Relaxed crystal structures

PbPtO3 (Fd-3m), relaxed in r2SCAN:
{"group": "Fd-3m", "origin": 2, "cell": {"a": 10.328}, "sites": [["Pb", "16d", 0.5, 0.5, 0.5], ["Pt", "16c", 0, 0, 0], ["O", "48f", 0.3286, 0.125, 0.125]]}

TlBiO2 (R-3m), relaxed in r2SCAN:
{"group": "R-3m", "cell": {"a": 3.614, "c": 19.348}, "sites": [["Tl", "3a", 0, 0, 0], ["Bi", "3b", 0, 0, 0.5], ["O", "6c", 0, 0, 0.2301]]}

TlPaO4 (I41/a), relaxed in r2SCAN:
{"group": "I4_1/a", "origin": 2, "cell": {"a": 5.435, "c": 10.963}, "sites": [["Pa", "4a", 0, 0.25, 0.125], ["Tl", "4b", 0, 0.25, 0.625], ["O", "16f", 0.2934, 0.0299, 0.2217]]}

TlPaO4 (C2/c), relaxed in r2SCAN:
{"group": "I2/a", "cell": {"a": 5.455, "b": 10.968, "c": 5.417, "beta": 91.7}, "sites": [["Pa", "4e", 0.25, 0.1203, 0], ["Tl", "4e", 0.25, 0.6376, 0], ["O", "8f", 0.0258, 0.2229, 0.2747], ["O", "8f", 0.5586, 0.0289, 0.2183]]}

TlPaO4 (P-4m2), relaxed in PBEsol:
{"group": "P-4m2", "cell": {"a": 3.798, "c": 5.512}, "sites": [["Tl", "1a", 0, 0, 0], ["Pa", "1c", 0.5, 0.5, 0.5], ["O", "2g", 0, 0.5, 0.2184], ["O", "2g", 0, 0.5, 0.6892]]}

TlPaO4 (R-3m), relaxed in PBEsol:
{"group": "R-3m", "cell": {"a": 3.729, "c": 19.689}, "sites": [["Pa", "3a", 0, 0, 0], ["Tl", "3b", 0, 0, 0.5], ["O", "6c", 0, 0, 0.1172], ["O", "6c", 0, 0, 0.3657]]}

TlPaO4 (R-3m), relaxed in r2SCAN:
{"group": "R-3m", "cell": {"a": 3.754, "c": 19.613}, "sites": [["Pa", "3a", 0, 0, 0], ["Tl", "3b", 0, 0, 0.5], ["O", "6c", 0, 0, 0.1177], ["O", "6c", 0, 0, 0.366]]}

TlPaO4 (P4/nbm), relaxed in PBEsol:
{"group": "P4/nbm", "origin": 2, "cell": {"a": 5.408, "c": 5.397}, "sites": [["Tl", "2c", 0.75, 0.25, 0], ["Pa", "2b", 0.25, 0.25, 0.5], ["O", "8m", 0.0386, 0.9614, 0.2725]]}
